Relaxed point defects in Hf5TiC5 (C2/m)

Each is one defect in a periodic cell, named by the atoms that it adds and removes. Nearby atoms may have rearranged, and its site needn't be the most stable one. Unless it was free, the lattice is the bulk crystal's, which may come from another functional.

One interstitial H atom (C20HHf20Ti4), relaxed in r2SCAN with the lattice free:
45
Lattice="4.1236 0 -12.3636 6.1854 -4.5848 -18.5453 -12.2827 0 6.1815" pbc="T T T"
C 8.285 -4.584 -29.881
Hf 6.221 -4.581 -28.793
Ti 9.282 -4.58 -27.833
C 7.251 -4.578 -26.811
Hf 5.27 -4.58 -25.815
Hf 1.011 -4.581 -23.669
C 6.223 -4.577 -23.699
C -0.97 -4.583 -22.673
Hf 4.159 -4.58 -22.611
C 2.109 -4.579 -21.651
Ti 7.22 -4.58 -21.651
Hf 0.059 -4.58 -20.692
C 5.189 -4.583 -20.629
C -2.004 -4.577 -19.604
Hf 3.208 -4.581 -19.633
Hf 6.189 -4.528 -18.56
Hf -1.051 -4.58 -17.488
Hf 4.06 -2.288 -17.491
C -3.032 -4.578 -16.492
C 2.078 -2.288 -16.495
Hf -3.002 -2.288 -16.408
C 0.048 -4.582 -15.47
Ti 0.048 -2.288 -15.47
C 5.156 -2.288 -15.467
Hf -2.003 -4.581 -14.51
Hf 3.097 -2.288 -14.531
C -1.983 -2.288 -14.444
C -4.066 -4.584 -13.422
Hf -3.965 -2.288 -13.448
C 1.048 -2.288 -13.425
Hf -0.985 -2.288 -12.381
H 4.127 -2.288 -12.379
C -3.013 -2.288 -11.334
Hf 1.983 -2.288 -11.302
C 0.015 -2.288 -10.315
Hf -5.071 -2.288 -10.241
Ti -2.014 -2.288 -9.288
C 3.098 -2.288 -9.29
C -4.044 -2.288 -8.261
Hf 1.042 -2.288 -8.335
Hf -6.012 -2.288 -7.274
C -1.016 -2.288 -7.242
Hf -3.044 -2.288 -6.194
Hf 2.065 -0.048 -6.197
C -5.077 -2.288 -5.151

One interstitial O atom (C30Hf30OTi6), relaxed in r2SCAN with the lattice free:
67
Lattice="-3.0564 -6.8774 -6.1714 6.1127 0 12.3428 -10.2339 0 -0.0067" pbc="T T T"
Hf -10.288 -6.864 -5.101
C -5.065 -6.864 -5.128
C -12.268 -6.864 -4.119
Hf -7.126 -6.864 -4.042
Hf -2.009 -4.576 -4.036
C -9.18 -6.864 -3.086
Ti -4.062 -6.864 -3.088
Ti -9.178 -4.566 -3.095
C -4.065 -4.57 -3.085
Hf -11.225 -6.864 -2.109
C -6.091 -6.864 -2.071
C -11.214 -4.571 -2.065
Hf -6.121 -4.575 -2.13
Hf -8.088 -6.864 -1.063
Hf -2.972 -4.567 -1.07
Hf -8.082 -2.279 -1.07
C -3.065 -6.864 -1.041
C -8.187 -4.573 -1.043
C -3.066 -2.278 -1.045
O -10.211 -6.864 -0.005
Hf -5.094 -6.864 -0.002
Hf -10.211 -4.619 -0.005
Hf -5.094 -2.275 -0.002
C -7.123 -6.864 1.038
C -2.002 -4.573 1.04
C -7.123 -2.278 1.041
Hf -2.1 -6.864 1.06
Hf -7.216 -4.567 1.066
Hf -2.106 -2.279 1.066
C -4.097 -6.864 2.068
Hf 1.037 -6.864 2.106
C -9.208 -4.571 2.055
Hf -4.067 -4.575 2.126
C -4.091 -2.281 2.062
Hf 1.047 -2.275 2.135
Ti -6.126 -6.864 3.085
C -1.008 -6.864 3.083
C -6.123 -4.57 3.082
Ti -1.01 -4.566 3.092
Ti -6.122 -2.285 3.076
C -1.008 -2.281 3.086
Hf -3.062 -6.864 4.039
Hf -8.179 -4.576 4.033
Hf -3.065 -2.275 4.042
C -8.154 -6.864 4.109
C -3.041 -4.569 4.106
C -8.157 -2.28 4.107
C -5.124 -6.864 5.125
Hf 0.1 -6.864 5.097
Hf -5.026 -4.572 5.101
C -0.009 -4.572 5.127
C -5.13 -2.277 5.128
Hf 0.084 -2.284 5.102
Hf -7.155 -6.864 6.166
Hf -2.038 -4.576 6.17
Hf -7.155 -2.232 6.166
C -4.066 -4.572 7.213
Hf 0.95 -4.572 7.238
Hf -4.16 -2.284 7.238
C 1.055 -2.277 7.211
C -1.035 -4.569 8.233
C -6.152 -2.28 8.226
Hf -1.011 -2.275 8.298
C -3.067 -2.281 9.253
Ti 2.046 -2.285 9.263
Hf -5.123 -2.275 10.204
C 0.016 -2.281 10.278

One interstitial F atom (C30FHf30Ti6), relaxed in r2SCAN with the lattice free:
67
Lattice="-3.0553 -6.8797 -6.1831 6.1105 0 12.3662 -10.242 0 -0.0008" pbc="T T T"
Hf -7.157 -6.878 -4.052
C -7.175 -4.589 -4.123
Hf -2.029 -4.586 -4.051
Ti -4.087 -6.879 -3.097
Ti -9.207 -4.591 -3.101
C -4.087 -4.587 -3.1
C -11.239 -4.583 -2.067
Hf -6.138 -4.591 -2.145
Hf -2.99 -4.589 -1.078
Hf -8.057 -2.295 -1.106
C -8.216 -4.58 -1.048
C -3.076 -2.295 -1.041
Hf -5.119 -6.877 -0.007
Hf -10.24 -4.685 -0.008
F -10.24 -2.295 -0.008
Hf -5.119 -2.295 -0.007
C -2.023 -4.58 1.033
C -7.163 -2.295 1.026
C -2.023 -0.01 1.033
Hf -7.248 -4.589 1.063
Hf -2.182 -2.295 1.091
Hf -7.248 0 1.063
Hf -4.101 -4.591 2.131
C 1 -4.583 2.053
C -4.13 -2.295 2.067
C 1 -0.006 2.053
Hf 1.044 -2.295 2.165
Ti -6.152 -6.879 3.083
C -6.152 -4.587 3.085
Ti -1.031 -4.591 3.086
Ti -6.147 -2.295 3.095
C -1.029 -2.295 3.07
C -6.152 -0.002 3.085
Hf -3.082 -6.878 4.038
Hf -8.21 -4.586 4.037
Hf -8.21 -0.004 4.037
C -3.064 -4.589 4.108
C -8.184 -2.295 4.117
Hf -3.083 -2.295 4.054
C -3.064 -0.001 4.108
Hf -5.047 -4.584 5.104
C -0.032 -4.587 5.131
C -5.153 -2.295 5.13
Hf 0.072 -2.295 5.109
Hf -5.047 -0.005 5.104
C -0.032 -0.002 5.131
Hf -7.185 -6.785 6.175
Hf -2.064 -4.592 6.176
Hf -7.185 -2.295 6.175
C -4.096 -4.587 7.221
Hf 0.918 -4.584 7.248
Hf -4.2 -2.295 7.243
C 1.025 -2.295 7.222
C -4.096 -0.002 7.221
Hf 0.918 -0.005 7.248
C 4.056 -2.295 8.235
C -1.064 -0.001 8.243
Hf -1.046 -2.295 8.298
Hf 4.082 -0.004 8.315
C -3.099 -2.295 9.282
Ti 2.019 -2.295 9.257
C 2.024 -0.002 9.267
Hf -5.172 -2.295 10.186
C 0.002 -2.295 10.285
C -5.129 -0.006 10.299
C -2.106 -0.01 11.318
Hf 3.12 0 11.289

One interstitial B atom (BC30Hf30Ti6), relaxed in r2SCAN with the lattice free:
67
Lattice="-3.061 -6.8955 -6.1768 6.122 0 12.3537 -10.2578 0 -0.0026" pbc="T T T"
C -7.178 -4.624 -4.099
Hf -2.029 -4.597 -4.054
Ti -4.093 -6.889 -3.096
Ti -9.229 -4.615 -3.08
C -4.095 -4.605 -3.092
C -6.143 -6.88 -2.077
C -11.263 -4.603 -2.066
Hf -6.155 -4.599 -2.133
C -6.126 -2.304 -2.048
Hf -8.121 -6.894 -1.071
Hf -2.987 -4.6 -1.073
Hf -8.115 -2.304 -1.08
C -3.075 -6.879 -1.048
C -8.229 -4.603 -1.045
C -3.089 -2.304 -1.038
Hf -0.001 -4.586 0.002
Hf -5.13 -2.304 0
Hf -0.001 -0.023 0.002
C -7.185 -6.879 1.049
C -2.031 -4.603 1.045
C -7.171 -2.304 1.039
C -2.031 -0.006 1.045
Hf -2.139 -6.894 1.072
Hf -7.273 -4.6 1.074
Hf -2.145 -2.304 1.081
Hf -7.273 -0.009 1.074
C -4.135 -2.304 2.048
C -4.117 -6.88 2.077
Hf -4.105 -4.599 2.134
C 1.002 -4.603 2.066
Hf 1.026 -2.304 2.148
Hf -4.105 -0.01 2.134
C 1.002 -0.006 2.066
Ti -6.168 -6.889 3.097
C -6.165 -4.605 3.092
Ti -1.032 -4.615 3.08
Ti -6.152 -2.304 3.107
C -1.028 -2.304 3.061
C -6.165 -0.004 3.092
Hf -8.231 -4.597 4.054
C -3.082 -4.624 4.1
C -8.195 -2.304 4.1
Hf -3.072 -2.304 4.096
Hf -8.231 -0.012 4.054
Hf -5.06 -4.61 5.106
C -0.014 -4.626 5.129
C -5.198 -2.304 5.111
Hf 0.023 -2.304 5.142
Hf -2.069 -4.572 6.177
B -2.069 -2.304 6.177
Hf 3.06 -2.304 6.178
Hf -2.069 -0.037 6.177
C -4.124 -4.626 7.226
Hf 0.922 -4.61 7.248
Hf -4.161 -2.304 7.213
C 1.059 -2.304 7.243
Hf -1.067 -2.304 8.258
C 4.057 -2.304 8.254
Hf 4.093 -0.012 8.3
Ti 2.014 -2.304 9.247
C -3.111 -2.304 9.293
C 2.027 -0.004 9.262
Hf -5.164 -2.304 10.206
Hf -0.033 -0.01 10.22
C -5.141 -0.006 10.288
C -2.107 -0.006 11.309
Hf 3.135 -0.009 11.281

One interstitial He atom (C30HeHf30Ti6), relaxed in r2SCAN with the lattice free:
67
Lattice="-3.0544 6.8909 -6.1851 -6.1111 0.0011 -12.368 -10.2439 -0.0018 -0.0004" pbc="T T T"
Hf -16.437 6.878 -17.475
C -11.196 6.882 -17.502
C -13.284 4.588 -16.474
C -8.169 6.885 -16.477
Hf -8.15 4.587 -16.414
Hf -13.262 6.879 -16.407
Ti -15.321 4.586 -15.454
C -10.201 4.588 -15.465
C -15.324 6.883 -15.453
Ti -10.203 6.89 -15.461
Hf -12.25 4.585 -14.494
Hf -17.385 6.88 -14.495
C -17.369 4.586 -14.434
Hf -14.221 2.289 -13.434
C -9.199 2.286 -13.41
C -14.338 4.586 -13.407
Hf -9.108 4.591 -13.439
Hf -14.219 6.881 -13.431
Hf -6.115 0.001 -12.362
Hf -11.231 2.151 -12.387
Hf -6.124 4.588 -12.369
He -11.455 3.925 -11.56
C -13.272 2.281 -11.317
Hf -8.253 2.29 -11.294
Hf -13.43 4.598 -11.282
C -8.149 4.586 -11.316
C -13.273 6.884 -11.319
Hf -8.25 6.887 -11.296
C -10.232 2.272 -10.283
C -5.123 4.59 -10.293
C -10.233 6.887 -10.299
Hf -5.094 2.286 -10.231
Hf -10.174 4.595 -10.178
C -7.145 2.289 -9.274
C -12.266 4.583 -9.273
Ti -7.142 4.592 -9.272
Ti -12.268 6.888 -9.272
C -7.146 6.883 -9.274
Ti -12.275 2.26 -9.247
Hf -9.2 2.288 -8.315
Hf -14.32 4.587 -8.31
C -14.298 6.883 -8.251
Hf -9.203 6.883 -8.317
C -9.185 0 -8.247
C -14.301 2.289 -8.245
C -9.173 4.587 -8.23
Hf -6.042 2.294 -7.252
Hf -6.032 6.879 -7.256
C -6.139 0.003 -7.223
C -11.27 2.288 -7.221
Hf -11.17 4.592 -7.243
C -6.144 4.589 -7.226
C -11.276 6.879 -7.225
Hf -8.176 0.019 -6.184
Hf -3.06 2.286 -6.176
Hf -8.177 4.592 -6.178
Hf -10.316 2.291 -5.107
C -5.09 2.29 -5.135
C -10.21 4.585 -5.137
Hf -5.19 4.588 -5.109
C -2.058 2.292 -4.114
Hf -2.039 0 -4.045
Hf -7.157 2.29 -4.044
C -9.214 2.288 -3.083
Ti -4.091 2.282 -3.097
Hf -11.271 2.288 -2.131
C -6.126 2.285 -2.071
